Relaxed structures: amorphous Hf77Al15Zr8 oxynitride with 22% N

A learned potential made each cell by melting and quenching, and DFT then relaxed it at 0 K.

A cell of the glass, with its volume free (Al6Hf28N14O50Zr3), relaxed in r2SCAN+rVV10:
101
Lattice="10.9431 0 0 0 10.9431 0 0 0 10.9431" pbc="T T T"
O 8.238 5.453 -0.001
Hf 1.244 1.044 0.138
Al 9.422 4.154 0.065
Hf 4.777 1.873 0.206
O 0.951 6.264 0.307
Al 8.341 1 0.521
O 3.017 8.199 0.794
Al 7.027 6.424 0.933
O 10.298 1.157 0.958
O 2.404 10.578 0.992
N 5.309 5.811 1.133
Zr 1.631 4.391 1.186
N 5.856 9.356 1.235
O 2.22 2.366 1.501
O 4.694 3.271 1.726
N 10.357 3.924 1.657
O 4.679 0.771 1.884
Hf 1.47 7.392 1.889
Hf 4.029 9.749 2.067
N 8.025 0.849 2.495
N 2.454 5.716 2.476
Al 4.153 6.459 2.511
O 10.415 6.859 2.522
O 7.525 6.035 2.608
Hf 9.802 2.115 2.679
Hf 7.037 9.911 2.712
Hf 6.05 4.243 2.839
Hf 9.397 5.145 3.049
Hf 3.601 1.988 3.088
O 0.779 8.989 3.054
N 7.985 3.486 3.257
O 3.711 8.058 3.278
O 0.598 1.554 3.47
O 3.057 0.064 3.656
O 7.982 8.439 3.717
O 5.234 5.833 3.831
O 5.461 9.955 3.809
Hf 10.033 8.149 4.049
Zr 7.34 1.773 4.322
N 5.387 2.677 4.253
Hf 1.142 10.642 4.252
O 10.748 4.517 4.441
Hf 6.933 6.743 4.631
O 10.089 10.072 4.651
O 2.655 2.842 4.755
O 8.974 6.353 4.842
O 9.402 1.939 4.925
Hf 0.66 2.789 5.249
Hf 4.074 9.012 5.205
O 2.084 9.461 5.535
O 7.688 0.051 5.63
O 0.203 7.498 5.575
N 5.896 7.928 5.93
O 6.619 5.257 5.993
N 0.694 0.902 6.109
Hf 4.281 2.959 6.109
Hf 9.699 0.256 6.299
Hf 10.477 5.626 6.277
N 4.817 10.416 6.421
O 3.958 4.766 6.633
O 3.323 7.632 6.603
Hf 6.697 9.688 6.797
N 0.087 3.724 6.951
Hf 1.418 8.335 7.114
Hf 4.833 6.408 7.165
O 3.08 1.802 7.283
O 5.624 2.216 7.444
O 10.634 9.625 7.401
Al 7.465 4.907 7.455
O 0.965 6.263 7.55
O 8.917 5.919 7.557
Al 1.618 0.897 7.683
O 8.169 3.408 7.928
Hf 4.386 0.381 8.1
O 2.403 10.293 8.08
O 9.122 0.943 8.193
O 6.458 0.075 8.403
N 7.817 8.863 8.425
Hf 10.178 2.873 8.513
O 6.38 5.791 8.587
Hf 7.065 1.975 8.923
O 3.807 6.341 8.952
O 0.803 1.673 9.099
O 1.795 7.969 9.14
Hf 8.284 7.039 9.227
Hf 9.816 9.696 9.285
Hf 1.709 5.934 9.405
O 4.629 9.613 9.47
O 10.006 7.801 9.694
O 10.69 4.356 9.774
O 5.666 3.306 9.898
O 3.345 0.998 10.014
Zr 2.671 9.482 10.099
Hf 4.712 5.061 10.23
Hf 6.577 9.713 10.212
O 0.63 10.241 10.186
O 8.667 2.584 10.448
N 2.8 4.42 10.437
N 6.542 0.962 10.75
O 7.169 7.748 10.762
O 8.58 10.307 10.796

A cell of the glass, with its volume free (Al5Hf27N13O48Zr3), relaxed in r2SCAN+rVV10:
96
Lattice="10.4841 0 0 0 10.4841 0 0 0 10.4841" pbc="T T T"
O 6.59 0.522 0.131
Al 0.915 9.039 0.076
Hf 8.632 5.083 0.205
O 9.681 3.293 0.353
Hf 8.214 9.724 0.434
Hf 5.438 1.97 0.832
O 6.864 3.933 0.802
O 9.22 0.935 0.971
N 1.979 2.826 0.987
O 2.709 5.468 1.018
O 0.001 5.683 0.984
Hf 2.458 0.855 1.169
O 5.434 6.244 1.259
N 9.979 8.771 1.315
O 2.204 8.925 1.293
O 8.067 6.672 1.44
Hf 3.441 7.362 1.452
Al 6.549 7.713 1.885
O 4.981 8.644 2.039
Hf 9.012 2.517 2.226
O 4.282 1.157 2.28
O 4.627 3.761 2.26
O 7.337 9.38 2.26
Hf 9.972 6.94 2.388
Hf 2.351 3.904 2.557
O 6.81 1.813 2.71
Hf 6.378 4.937 2.753
O 1.493 0.527 2.937
O 8.315 4.279 2.962
O 0.201 3.199 3.111
Zr 10.365 9.83 3.213
O 1.152 5.522 3.399
O 6.549 6.817 3.498
O 3.463 7.339 3.586
O 0.693 8.086 3.728
Al 4.528 8.76 3.736
O 9.162 1.113 3.812
Hf 4.964 2.339 3.87
Hf 7.273 0.108 4.05
O 2.962 2.463 4.147
O 9.099 6.388 4.182
O 8.706 9.107 4.375
Al 2.326 0.787 4.532
O 5.702 4.169 4.535
Hf 10.048 4.582 4.538
O 3.6 10.041 4.515
O 5.972 9.055 4.746
Hf 1.91 6.836 4.886
O 0.797 0.117 5.225
Hf 7.675 7.502 5.188
N 5.892 1.212 5.295
O 3.159 5.386 5.631
O 0.845 3.079 5.655
Hf 9.992 1.635 5.779
O 8.802 3.465 5.784
N 0.526 5.692 6.089
O 6.078 6.572 6.115
O 8.258 0.565 6.231
Hf 4.968 4.927 6.4
Hf 4.726 10.146 6.41
O 2.324 8.035 6.482
O 8.446 6.414 6.938
O 10.059 8.623 6.886
N 2.912 0.524 6.979
Hf 1.881 4.219 6.996
O 7.42 8.729 6.976
Zr 6.818 1.854 7.09
O 3.764 3.368 7.125
O 6.49 3.853 7.269
Hf 1.326 9.708 7.273
Al 8.791 9.743 7.371
O 10.472 0.78 7.544
Hf 8.411 4.488 7.581
Hf 0.112 6.772 7.798
N 4.849 8.619 7.787
N 5.49 0.769 8.034
Hf 6.472 7.27 8.057
O 8.547 2.529 8.337
N 4.778 5.907 8.336
Hf 3.214 7.363 8.378
Zr 3.364 1.874 8.525
N 1.9 5.675 8.52
N 1.352 2.893 8.685
N 1.306 8.349 8.916
N 9.789 5.231 8.981
O 8.885 10.229 9.074
O 7.19 5.547 9.246
Hf 10.096 1.653 9.468
Hf 5.211 9.755 9.574
O 4.71 3.18 9.798
O 6.828 8.383 9.974
Hf 1.198 4.512 10.091
Hf 5.35 5.008 10.068
O 3.99 8.017 10.121
O 1.038 0.323 10.207
N 3.927 0.718 10.233

A cell of the glass, with its volume free (Al5Hf29N15O49Zr3), relaxed in r2SCAN+rVV10:
101
Lattice="10.7418 0 0 0 10.7418 0 0 0 10.7418" pbc="T T T"
Al 6.05 7.085 0.118
Hf 0.388 5.155 0.338
N 5.319 3.044 0.356
N 7.31 5.761 0.356
O 3.14 10.362 0.436
Hf 3.228 6.792 0.818
O 8.104 9.216 0.864
O 9.562 6.868 1.026
Hf 3.396 3.562 1.053
O 5.54 0.357 1.215
O 5.05 8.03 1.154
Hf 1.346 0.393 1.345
N 7.935 2.413 1.349
O 10.227 1.271 1.45
Hf 7.508 0.371 1.69
O 1.378 6.41 1.666
N 9.979 4.316 1.809
O 0.381 9.477 1.931
O 1.973 2.371 1.984
Al 6.152 2.825 2.024
O 3.938 5.315 2.123
Hf 4.225 9.695 2.111
Hf 8.314 5.41 2.178
Al 9.535 2.647 2.333
Hf 9.413 8.569 2.288
O 2.995 8.135 2.464
O 4.394 2.878 2.872
O 2.735 0.108 2.963
O 6.557 4.301 2.98
O 7.872 7.223 3.218
O 8.375 10.097 3.321
O 6.658 1.575 3.372
O 5.72 9.643 3.472
Hf 1.667 7.143 3.558
O 10.418 7.415 3.81
Hf 2.835 1.992 3.875
O 9.202 2.222 4.01
Hf 4.469 4.822 4.071
O 8.662 4.857 4.321
O 2.242 5.425 4.362
Hf 6.26 7.861 4.379
O 1.09 2.647 4.711
Hf 7.42 3.2 4.713
Hf 6.956 0.108 4.833
N 4.695 6.754 4.868
Hf 9.286 6.52 5.22
O 2.208 8.25 5.239
O 3.559 0.727 5.352
N 3.586 3.413 5.358
O 6.069 4.439 5.486
Hf 10.224 1.852 5.7
O 7.428 7.009 5.838
O 0.384 0.065 5.89
O 6.193 9.273 5.89
O 8.623 0.317 6.033
N 6.289 1.693 5.996
Hf 1.832 4.27 6.082
Al 3.536 7.357 6.236
Hf 2.254 10.123 6.234
O 10.585 5.463 6.416
O 8.638 3.043 6.489
O 9.839 7.958 6.596
Hf 4.273 2.035 6.827
Hf 6.39 5.67 7.009
N 2.423 6.121 7.136
O 3.722 8.951 7.14
O 0.451 2.994 7.157
Hf 9.859 9.834 7.429
O 5.015 6.969 7.644
Zr 7.524 1.464 7.727
Hf 0.668 7.104 7.708
N 2.801 0.714 7.858
O 2.845 3.505 7.881
Hf 5.667 8.929 7.888
N 1.065 9.16 7.863
O 7.385 10.085 8.098
Hf 9.625 4.206 8.167
O 5.313 4.37 8.23
O 9.648 0.952 8.347
N 7.923 5.585 8.315
O 5.558 1.688 8.499
Zr 3.514 5.36 8.775
Hf 1.551 2.111 8.86
N 8.069 3.041 9.108
N 10.503 6.006 9.213
O 9.326 8.765 9.202
Hf 2.557 9.684 9.231
O 4.73 9.955 9.287
O 6.792 8.087 9.574
N 0.026 3.333 9.775
Hf 8.72 6.867 9.798
O 2.653 7.703 9.779
Al 7.864 9.586 9.817
Hf 6.569 4.207 9.869
O 1.032 0.399 10.037
Hf 4.723 1.111 10.216
O 4.818 6.023 10.248
O 7.7 0.515 10.309
Zr 9.342 1.917 10.316
O 3.017 2.173 10.28
N 2.45 4.936 10.533

A cell of the glass, with its volume free (Al6Hf28N14O50Zr3), relaxed in r2SCAN+rVV10:
101
Lattice="10.7132 0 0 0 10.7132 0 0 0 10.7132" pbc="T T T"
N 8.644 2.846 0.179
Hf 1.234 9.615 0.386
O 3.395 5.445 0.565
O 5.964 6.588 0.811
Hf 7.225 1.393 0.95
Al 4.134 7.162 0.988
O 2.428 7.882 1.072
O 5.998 10.339 1.067
O 2.9 10.665 1.111
N 0.222 0.623 1.186
O 3.342 2.832 1.227
Hf 10.047 4.462 1.62
Hf 6.732 8.49 1.571
N 8.592 6.332 1.699
O 0.871 3.193 1.823
Hf 6.664 4.829 1.846
N 0.901 5.838 1.822
O 0.164 8.987 2.149
Hf 1.983 1.463 2.223
O 6.341 2.649 2.383
Hf 2.511 4.502 2.384
N 4.826 8.102 2.486
O 8.371 1.164 2.714
O 8.395 4.059 2.772
O 4.742 4.597 2.869
Hf 1.33 7.546 2.961
N 7.956 8.991 3.114
Hf 9.846 10.52 3.147
O 2.873 6.247 3.45
O 6.629 6.116 3.507
N 3.694 0.863 3.618
Al 7.988 2.653 3.713
O 0.694 1.015 3.797
Hf 4.738 2.653 3.796
Hf 8.451 7.001 3.76
Zr 4.401 9.641 3.788
N 2.586 3.097 3.944
O 0.119 4.567 4.039
Hf 4.75 6.491 4.091
O 2.339 9.037 4.065
O 10.457 7.324 4.233
Zr 0.739 2.823 4.857
O 6.697 3.069 4.895
Al 7.591 9.608 4.915
O 9.277 2.523 5.005
O 5.99 10.445 5.011
O 4.435 8.114 5.203
N 9.23 10.419 5.208
Al 3.062 1.215 5.429
O 8.666 5.769 5.418
O 7.546 7.955 5.539
Hf 10.693 5.79 5.604
O 4.424 5.248 5.747
O 1.75 6.773 5.906
N 4.496 2.255 5.983
Hf 2.515 8.684 6.064
O 1.613 1.667 6.356
Zr 5.733 3.805 6.561
O 1.198 4.314 6.552
N 3.485 10.466 6.598
Hf 8.571 1.706 6.702
Al 9.949 9.868 6.823
Hf 5.383 0.547 6.921
O 0.961 9.587 6.944
O 7.383 0.057 7.142
Hf 2.916 5.597 7.117
Hf 8.112 6.805 7.153
O 6.795 5.24 7.548
O 10.02 5.995 7.553
O 3.445 7.534 7.592
O 9.959 0.765 7.677
O 6.744 2.478 7.823
O 8.995 8.669 7.79
O 9.189 3.326 7.867
Hf 1.763 0.609 8.133
O 6.534 7.746 8.25
O 4.411 4.694 8.416
Hf 0.209 4.258 8.505
Al 4.122 8.751 8.671
Hf 7.425 9.575 8.849
N 5.382 10.121 8.782
O 1.955 5.315 8.875
O 0.796 2.39 9.117
O 3.428 1.693 9.176
Hf 7.752 3.806 9.32
O 7.952 5.913 9.443
Hf 5.805 6.164 9.37
O 2.823 9.779 9.372
O 0.464 10.463 9.465
O 4.421 7.623 9.988
O 8.225 0.339 10.106
Hf 10.084 1.319 10.19
Hf 4.224 3.431 10.201
N 10.39 5.124 10.307
O 0.286 7.881 10.296
Hf 4.36 0.262 10.399
N 6.073 4.326 10.478
O 5.561 1.866 10.555
Hf 1.493 6.291 10.622
Hf 9.2 6.956 10.608
O 7.842 8.48 10.564

A cell of the glass, with its volume free (Al5Hf27N13O48Zr3), relaxed in r2SCAN+rVV10:
96
Lattice="10.572 0 0 0 10.572 0 0 0 10.572" pbc="T T T"
Hf 5.838 5.346 0.012
O 0.031 0.678 0.127
Hf 3.219 9.075 0.443
N 5.64 2.751 0.516
Hf 2.378 5.415 0.581
N 3.666 0.553 0.666
Zr 0.869 2.46 0.695
Hf 9.723 5.013 0.695
O 7.635 4.518 0.798
O 10.461 8.554 0.839
O 2.827 3.418 0.99
N 7.596 9.479 0.952
Hf 5.964 0.506 1.153
O 3.536 7.027 1.23
O 6.678 6.983 1.182
O 7.878 1.56 1.37
Hf 9.384 10.244 1.439
N 5.109 9.229 1.722
N 0.771 5.983 1.838
O 5.111 4.95 1.985
Al 5.359 3.182 2.332
O 10.434 3.403 2.253
Al 6.746 8.555 2.407
N 2.378 9.027 2.407
O 1.682 1.481 2.484
Hf 6.965 5.655 2.773
Hf 0.695 7.89 2.802
Hf 3.299 0.32 2.858
O 8.936 5.172 2.901
N 5.129 1.446 3.05
Hf 4.096 7.721 3.004
O 9.719 0.995 3.087
Hf 8.528 2.799 3.09
O 9.622 8.994 3.101
O 6.734 3.71 3.354
Al 0.199 4.941 3.357
O 7.166 9.836 3.665
N 6.159 7.273 3.769
O 1.615 4.019 4.085
Zr 0.859 2.062 4.256
O 0.26 6.403 4.362
O 4.313 9.56 4.376
O 7.679 1.691 4.617
N 3.525 6.497 4.592
Hf 9.008 10.241 4.644
Hf 5.99 0.488 4.697
O 9.7 3.246 4.771
O 2.659 0.908 4.869
O 1.321 8.696 4.871
O 10.381 0.871 5.575
Hf 2.743 4.845 5.602
O 4.358 3.345 5.654
Hf 5.304 6.849 5.699
O 9.371 8.578 5.735
Hf 2.877 9.338 5.924
Hf 0.375 7.289 6.112
N 6.816 5.542 6.445
N 7.942 0.081 6.459
Zr 8.865 2.094 6.52
O 5.213 0.594 6.616
O 1.84 3.015 6.605
Hf 3.423 1.797 6.69
O 4.432 8.259 6.836
O 1.202 5.455 6.896
N 4.128 5.573 7.077
Hf 5.481 4.15 7.238
O 1.903 8.007 7.285
Al 8.706 9.11 7.306
O 2.392 0.146 7.361
O 9.262 4.191 7.611
O 9.523 7.213 7.683
Al 6.637 0.303 7.852
O 10.297 1.876 7.931
Hf 8.072 5.782 8.041
O 7.393 1.984 8.119
Hf 0.597 3.773 8.155
O 7.2 9.044 8.235
O 4.393 2.621 8.27
Hf 3.429 7.037 8.35
O 9.991 9.551 8.472
Hf 0.876 0.379 8.769
O 6.721 4.289 8.968
O 6.615 6.706 9.223
O 1.866 2.113 9.344
Hf 0.137 7.884 9.545
O 6.1 0.241 9.646
O 4.46 8.294 9.564
O 4.018 5.332 9.729
O 1.86 6.848 9.674
O 1.735 9.385 9.698
O 9.286 6.438 9.995
Hf 6.444 8.561 10.034
Hf 7.541 2.694 10.096
N 0.868 4.431 10.104
Hf 3.839 2.289 10.219
O 9.469 3.07 10.389

A cell of the glass, with its volume free (Al6Hf29N14O50Zr2), relaxed in r2SCAN+rVV10:
101
Lattice="10.6227 0 0 0 10.6227 0 0 0 10.6227" pbc="T T T"
O 4.865 7.053 0.072
N 6.636 1.962 0.151
N 3.537 2.056 0.392
O 5.876 4.635 0.521
Al 4.071 5.451 0.604
O 5.079 10.093 0.564
O 9.988 1.872 0.704
O 2.677 9.03 0.739
N 2.237 6.424 0.818
O 7.629 6.853 0.759
Hf 10.05 10.486 0.812
N 8.59 4.27 0.927
N 10.591 8.414 0.952
N 8.032 9.958 1.182
Hf 5.246 2.676 1.435
N 1.059 3.952 1.366
Hf 4.535 8.355 1.646
Al 2.503 2.889 1.656
Hf 8.719 8.085 1.934
Hf 7.392 5.238 2.122
Hf 9.912 3.303 2.17
N 3.637 4.322 2.176
Hf 1.52 8.879 2.435
O 6.316 8.367 2.487
Hf 1.798 5.518 2.635
O 0.337 10.417 2.747
O 2.425 1.793 3.021
O 5.981 4.022 3.045
Hf 6.955 10.309 3.002
N 5.54 1.362 3.11
O 4.105 6.731 3.145
N 3.48 9.369 3.291
O 8.361 6.6 3.357
O 0.008 4.937 3.471
O 8.384 3.977 3.587
O 8.168 1.202 3.708
O 1.191 7.397 3.729
N 8.599 9.23 3.763
O 10.485 2.191 3.901
Hf 3.81 0.695 4.02
Hf 4.383 4.913 4.165
Hf 6.929 2.702 4.322
O 2.358 4.577 4.515
Hf 9.84 0.221 4.577
O 6.007 9.302 4.816
Hf 1.564 2.607 4.853
Hf 7.591 7.81 4.914
Zr 4.187 8.019 4.913
O 3.68 2.51 5.109
O 5.987 6.496 5.088
Hf 9.724 4.82 5.233
O 1.683 0.683 5.413
Al 0.873 7.804 5.472
O 5.598 3.966 5.599
O 3.605 6.181 5.765
O 10.413 9.141 5.759
O 6.431 1.464 5.919
O 2.397 8.592 5.907
O 4.236 0.222 6.062
O 8.133 3.677 6.052
O 0.54 3.713 6.223
O 8.369 6.25 6.231
N 0.339 6.272 6.333
N 9.249 0.799 6.475
O 7.807 8.986 6.601
Hf 2.179 5.283 6.792
Zr 4.659 2.286 6.885
Hf 6.62 5.21 6.867
O 4.717 8.45 6.888
Hf 6.069 9.919 6.897
Hf 2.436 10.312 7.098
Hf 7.965 2.042 7.267
O 3.296 3.712 7.522
Hf 9.561 9.665 7.648
O 0.73 0.286 7.939
O 6.266 3.436 8.041
O 5.521 6.381 8.146
Hf 9.726 6.53 8.113
O 6.733 0.694 8.238
O 2.634 6.579 8.333
Al 4.105 7.576 8.287
O 0.296 8.241 8.35
N 3.471 1.199 8.396
O 7.889 5.481 8.724
O 8.525 7.999 8.792
O 8.972 2.813 8.864
O 3.012 9.035 8.853
O 6.089 8.988 8.981
Hf 0.036 1.708 9.247
Al 3.069 2.923 9.228
O 1.27 3.241 9.288
O 9.156 0.069 9.462
O 0.329 5.881 9.532
Hf 6.828 7.167 9.546
Hf 7.438 3.685 9.973
O 3.246 4.518 10
Hf 1.514 7.777 9.982
Hf 6.876 0.025 10.198
Hf 3.263 0.146 10.246
O 1.216 0.349 10.433
Al 1.465 4.801 10.384
